Relaxed crystal structures

RbNdMo2O8 (Pbcn), relaxed in r2SCAN+rVV10:
{"group": "Pbcn", "cell": {"a": 5.166, "b": 18.592, "c": 8.214}, "sites": [["Rb", "4c", 0, 0.2329, 0.25], ["Nd", "4c", 0, 0.9914, 0.25], ["Mo", "8d", 0.0188, 0.3981, 0.5206], ["O", "8d", 0.1077, 0.3126, 0.9687], ["O", "8d", 0.2362, 0.4079, 0.6884], ["O", "8d", 0.2193, 0.3976, 0.3463], ["O", "8d", 0.2448, 0.4637, 0.0017]]}

RbK2Ta(O2)4 (I-42m), relaxed in r2SCAN+rVV10:
{"group": "I-42m", "cell": {"a": 6.856, "c": 7.806}, "sites": [["Ta", "2a", 0, 0, 0], ["Rb", "2b", 0, 0, 0.5], ["K", "4d", 0, 0.5, 0.25], ["O", "8i", 0.1412, 0.1412, 0.1877], ["O", "8i", 0.2106, 0.2106, 0.0167]]}

RbTaNb2O8 (Cmcm), relaxed in r2SCAN+rVV10:
{"group": "Cmcm", "cell": {"a": 3.812, "b": 21.64, "c": 8.978}, "sites": [["Rb", "4c", 0, 0.012, 0.25], ["Ta", "4c", 0, 0.7587, 0.25], ["Nb", "8f", 0, 0.3648, 0.058], ["O", "4c", 0, 0.2824, 0.25], ["O", "4c", 0, 0.4079, 0.25], ["O", "8f", 0, 0.2954, 0.5935], ["O", "8f", 0, 0.4289, 0.5595], ["O", "8f", 0, 0.8395, 0.0953]]}

RbInW2O8 (P2/c), relaxed in r2SCAN+rVV10:
{"group": "P2/c", "cell": {"a": 11.189, "b": 5.852, "c": 5.056, "beta": 91.02}, "sites": [["In", "2e", 0, 0.6833, 0.25], ["Rb", "2f", 0.5, 0.7219, 0.25], ["W", "4g", 0.2198, 0.1794, 0.2499], ["O", "4g", 0.1201, 0.1075, 0.5527], ["O", "4g", 0.1052, 0.3758, 0.104], ["O", "4g", 0.3018, 0.0852, 0.951], ["O", "4g", 0.3249, 0.3719, 0.3675]]}

RbTaNb2O8 (P2/c), relaxed in r2SCAN+rVV10:
{"group": "P2/c", "cell": {"a": 11.134, "b": 5.927, "c": 5.117, "beta": 90.25}, "sites": [["Ta", "2e", 0, 0.6698, 0.25], ["Rb", "2f", 0.5, 0.7251, 0.25], ["Nb", "4g", 0.2256, 0.1831, 0.2587], ["O", "4g", 0.107, 0.1384, 0.5806], ["O", "4g", 0.0944, 0.3857, 0.0775], ["O", "4g", 0.2957, 0.0807, 0.9459], ["O", "4g", 0.3299, 0.3807, 0.3626]]}

RbTaNb2O8 (P2/c), relaxed in r2SCAN:
{"group": "P2/c", "cell": {"a": 11.158, "b": 6.01, "c": 5.13, "beta": 89.72}, "sites": [["Ta", "2e", 0, 0.6672, 0.25], ["Rb", "2f", 0.5, 0.7217, 0.25], ["Nb", "4g", 0.2245, 0.1821, 0.2545], ["O", "4g", 0.1061, 0.1428, 0.5782], ["O", "4g", 0.0946, 0.3857, 0.0756], ["O", "4g", 0.2928, 0.0801, 0.9397], ["O", "4g", 0.3306, 0.3739, 0.3537]]}

RbScW2O8 (P2/c), relaxed in r2SCAN+rVV10:
{"group": "P2/c", "cell": {"a": 11.127, "b": 5.801, "c": 5.037, "beta": 91.3}, "sites": [["Sc", "2e", 0, 0.6799, 0.25], ["Rb", "2f", 0.5, 0.7271, 0.25], ["W", "4g", 0.2179, 0.1821, 0.2553], ["O", "4g", 0.1175, 0.1167, 0.559], ["O", "4g", 0.1025, 0.3744, 0.0998], ["O", "4g", 0.301, 0.0832, 0.9589], ["O", "4g", 0.3229, 0.3781, 0.3718]]}

RbTa2SbO8 (P2/c), relaxed in r2SCAN+rVV10:
{"group": "P2/c", "cell": {"a": 11.105, "b": 5.863, "c": 5.172, "beta": 90.11}, "sites": [["Sb", "2e", 0, 0.6583, 0.25], ["Rb", "2f", 0.5, 0.7206, 0.25], ["Ta", "4g", 0.2247, 0.1762, 0.2706], ["O", "4g", 0.1072, 0.1323, 0.5846], ["O", "4g", 0.0942, 0.3909, 0.0825], ["O", "4g", 0.2948, 0.0832, 0.9525], ["O", "4g", 0.3284, 0.382, 0.3697]]}

RbScTe2O8 (P2/c), relaxed in r2SCAN+rVV10:
{"group": "P2/c", "cell": {"a": 11.275, "b": 5.674, "c": 5.142, "beta": 92.67}, "sites": [["Sc", "2e", 0, 0.6685, 0.25], ["Rb", "2f", 0.5, 0.7046, 0.25], ["Te", "4g", 0.2169, 0.1656, 0.2465], ["O", "4g", 0.1158, 0.1011, 0.559], ["O", "4g", 0.0978, 0.3746, 0.0974], ["O", "4g", 0.2975, 0.0994, 0.9305], ["O", "4g", 0.3222, 0.3769, 0.3718]]}

RbInW2O8 (C2/c), relaxed in r2SCAN:
{"group": "C2/c", "cell": {"a": 23.26, "b": 5.872, "c": 5.086, "beta": 104.59}, "sites": [["In", "4e", 0, 0.6818, 0.25], ["Rb", "4c", 0.25, 0.25, 0], ["W", "8f", 0.1094, 0.1793, 0.3688], ["O", "8f", 0.0601, 0.1101, 0.619], ["O", "8f", 0.0524, 0.3736, 0.1603], ["O", "8f", 0.1504, 0.0824, 0.117], ["O", "8f", 0.1618, 0.3723, 0.5373]]}

RbTaV2O8 (P2/c), relaxed in r2SCAN+rVV10:
{"group": "P2/c", "cell": {"a": 10.807, "b": 5.781, "c": 4.902, "beta": 90.03}, "sites": [["Ta", "2e", 0, 0.6771, 0.25], ["Rb", "2f", 0.5, 0.7271, 0.25], ["V", "4g", 0.2237, 0.1758, 0.2476], ["O", "4g", 0.109, 0.1331, 0.5617], ["O", "4g", 0.0996, 0.38, 0.0849], ["O", "4g", 0.2932, 0.0817, 0.9474], ["O", "4g", 0.322, 0.3637, 0.3505]]}

RbTaNb2O8 (Cmc21), relaxed in r2SCAN+rVV10:
{"group": "Cmc2_1", "cell": {"a": 3.797, "b": 21.765, "c": 8.978}, "sites": [["Rb", "4a", 0, 0.0128, 0.25], ["Nb", "4a", 0, 0.7575, 0.2484], ["Ta", "4a", 0, 0.3647, 0.0574], ["Nb", "4a", 0, 0.3653, 0.4387], ["O", "4a", 0, 0.2837, 0.2459], ["O", "4a", 0, 0.4083, 0.2483], ["O", "4a", 0, 0.2948, 0.5919], ["O", "4a", 0, 0.2954, 0.9045], ["O", "4a", 0, 0.4281, 0.5585], ["O", "4a", 0, 0.4287, 0.9379], ["O", "4a", 0, 0.8405, 0.0906], ["O", "4a", 0, 0.8396, 0.4051]]}

RbTaNb2O8 (Cmmm), relaxed in r2SCAN+rVV10:
{"group": "Cmmm", "cell": {"a": 18.147, "b": 17.761, "c": 3.895}, "sites": [["Rb", "4f", 0.25, 0.25, 0.5], ["Rb", "4j", 0, 0.3238, 0.5], ["Ta", "2a", 0, 0, 0], ["Ta", "2b", 0.5, 0, 0], ["Ta", "4g", 0.1783, 0, 0], ["Nb", "8p", 0.1066, 0.1789, 0], ["Nb", "8p", 0.325, 0.11, 0], ["O", "8p", 0.0845, 0.069, 0], ["O", "8p", 0.2089, 0.1195, 0], ["O", "8p", 0.1482, 0.281, 0], ["O", "8p", 0.424, 0.0793, 0], ["O", "4g", 0.2894, 0, 0], ["O", "4i", 0, 0.1993, 0], ["O", "2d", 0, 0, 0.5], ["O", "2c", 0.5, 0, 0.5], ["O", "4h", 0.1762, 0, 0.5], ["O", "8q", 0.1081, 0.1834, 0.5], ["O", "8q", 0.3207, 0.1138, 0.5]]}

RbTaNb2O8 (C2/c), relaxed in r2SCAN+rVV10:
{"group": "C2/c", "cell": {"a": 22.967, "b": 5.892, "c": 5.129, "beta": 104.05}, "sites": [["Ta", "4e", 0, 0.6704, 0.25], ["Rb", "4c", 0.25, 0.25, 0], ["Nb", "8f", 0.1131, 0.1851, 0.38], ["O", "8f", 0.0538, 0.1382, 0.6385], ["O", "8f", 0.0472, 0.3852, 0.1276], ["O", "8f", 0.1484, 0.0778, 0.1082], ["O", "8f", 0.1651, 0.3857, 0.5352]]}

RbTaNb2O8 (P1), relaxed in r2SCAN+rVV10:
{"group": "P1", "cell": {"a": 7.302, "b": 7.307, "c": 7.317, "alpha": 61.65, "beta": 61.73, "gamma": 83.96}, "sites": [["Rb", "1a", 0, 0, 0], ["Rb", "1a", 0.389, 0.6137, 0.4987], ["Ta", "1a", 0.5066, 0.1039, 0.4564], ["Ta", "1a", 0.9789, 0.0223, 0.5002], ["Nb", "1a", 0.4109, 0.5952, 0.9957], ["Nb", "1a", 0.487, 0.121, 0.9588], ["Nb", "1a", 0.8836, 0.5128, 0.0366], ["Nb", "1a", 0.9019, 0.4963, 0.5358], ["O", "1a", 0.1685, 0.4659, 0.3397], ["O", "1a", 0.1733, 0.5788, 0.9563], ["O", "1a", 0.2156, 0.0366, 0.5434], ["O", "1a", 0.2198, 0.1477, 0.1596], ["O", "1a", 0.425, 0.8284, 0.0426], ["O", "1a", 0.4298, 0.1907, 0.6869], ["O", "1a", 0.5358, 0.8341, 0.6576], ["O", "1a", 0.5631, 0.4217, 0.1885], ["O", "1a", 0.5774, 0.0437, 0.1862], ["O", "1a", 0.5788, 0.4382, 0.8127], ["O", "1a", 0.8111, 0.5714, 0.3129], ["O", "1a", 0.8124, 0.175, 0.6858], ["O", "1a", 0.8246, 0.1888, 0.314], ["O", "1a", 0.8524, 0.7797, 0.84], ["O", "1a", 0.9604, 0.4222, 0.814], ["O", "1a", 0.9656, 0.7849, 0.4568]]}
